Relaxed point defects in In7AlSb8 (F-43m)

Each is one defect in a periodic cell, named by the atoms that it adds and removes. Nearby atoms may have rearranged, and its site needn't be the most stable one. Unless it was free, the lattice is the bulk crystal's, which may come from another functional.

One interstitial Li atom (Al8In56LiSb64, charge +1), relaxed in r2SCAN+rVV10:
129
Lattice="-12.9466 0 12.9466 0 12.9466 12.9466 -12.9466 12.9466 0" pbc="T T T"
In -0.001 0.004 0.002
In -6.473 6.476 0.001
Sb -1.619 1.617 1.621
Sb -4.858 4.855 1.616
Sb -8.093 8.089 1.623
Sb -11.331 11.327 1.617
In -6.478 3.238 3.239
In -3.238 6.472 3.239
In -12.956 9.719 3.243
In -9.72 12.951 3.241
Sb -11.317 8.099 4.843
Sb -8.095 11.321 4.845
Sb -4.852 1.617 4.852
Sb -8.028 4.911 4.914
Sb -1.616 4.854 4.857
Sb -4.905 8.035 4.907
Sb -14.506 11.388 4.914
Sb -11.383 14.513 4.906
In -6.471 0.004 6.472
In -9.697 3.241 6.464
In -12.902 6.519 6.516
Al -6.477 6.487 6.475
In -0.001 6.476 6.473
In -16.176 9.719 6.464
In -9.711 9.714 6.489
In -3.238 9.701 6.464
In -6.514 12.91 6.514
Al -12.949 12.959 6.474
In -16.185 16.185 6.479
In -9.717 16.181 6.464
Sb -4.915 4.913 8.026
Sb -8.043 8.042 8.043
Sb -11.388 11.388 8.031
Sb -14.517 14.514 8.039
Sb -8.092 1.616 8.094
Sb -11.322 4.843 8.098
Sb -14.575 8.097 8.101
Sb -1.621 8.089 8.095
Sb -17.803 11.326 8.089
Sb -4.845 11.322 8.096
Sb -8.099 14.574 8.101
Sb -11.331 17.799 8.09
In -12.956 3.243 9.722
In -6.46 3.242 9.699
In -16.179 6.457 9.719
In -9.71 6.485 9.712
In -19.425 9.711 9.713
In -12.927 9.711 9.708
In -6.489 9.714 9.711
In -9.709 12.925 9.709
In -16.18 12.951 9.702
In -3.24 12.951 9.722
In -12.957 16.18 9.705
In -16.187 19.401 9.702
In -9.71 19.419 9.711
Sb -11.326 1.618 11.327
Sb -8.096 4.843 11.322
Sb -17.798 8.091 11.327
Sb -4.843 8.099 11.317
Sb -14.573 11.318 11.322
Sb -1.617 11.326 11.331
Sb -11.318 14.573 11.319
Sb -8.089 17.798 11.331
Sb -14.507 4.912 11.393
Sb -11.379 8.04 11.381
Sb -20.983 11.381 11.386
Sb -8.033 11.386 11.387
Sb -17.861 14.503 11.369
Sb -4.904 14.513 11.385
Sb -14.5 17.864 11.38
Sb -11.377 20.986 11.379
In -16.181 3.238 12.943
Al -12.95 6.488 12.948
In -6.515 6.518 12.902
In -9.707 9.71 12.931
In -12.901 12.902 12.902
Al -19.428 12.956 12.943
Al -6.477 12.958 12.947
In -16.182 16.18 12.893
Al -12.947 19.435 12.945
In -9.722 3.244 12.957
In -16.182 9.704 12.959
In -3.243 9.719 12.957
In -9.704 16.181 12.958
Sb -11.394 4.914 14.505
Sb -14.518 8.036 14.518
Sb -17.871 11.379 14.497
Sb -4.915 11.39 14.504
Sb -21.001 14.507 14.507
Sb -14.543 14.538 14.545
Sb -8.039 14.513 14.517
Sb -17.827 17.824 14.54
Sb -11.382 17.866 14.498
Sb -14.51 20.996 14.509
Sb -8.099 8.097 14.576
Sb -11.323 11.319 14.574
In -9.72 6.458 16.178
In -19.407 9.702 16.185
In -12.959 9.703 16.183
In -6.46 9.719 16.177
In -16.186 12.885 16.186
In -9.701 12.95 16.181
In -25.886 16.184 16.182
In -19.475 16.186 16.185
Li -16.158 16.187 16.16
In -12.889 16.18 16.184
In -9.702 19.401 16.187
In -16.184 19.466 16.185
In -16.182 25.88 16.183
Sb -11.327 8.091 17.799
Sb -8.088 11.325 17.803
Sb -17.82 14.548 17.82
Sb -14.539 17.823 17.826
Sb -14.499 11.377 17.871
Sb -11.367 14.503 17.863
Sb -20.991 17.866 17.867
Sb -17.858 20.995 17.86
Al -12.945 12.955 19.426
Al -19.425 19.435 19.422
In -22.658 22.657 19.426
In -16.184 16.186 19.476
Sb -11.386 11.382 20.982
Sb -14.507 14.507 21
Sb -17.869 17.868 20.987
Sb -20.991 20.987 20.991
In -19.406 16.181 22.664
In -25.886 22.656 22.656
In -22.656 25.881 22.657
In -22.655 22.656 25.889
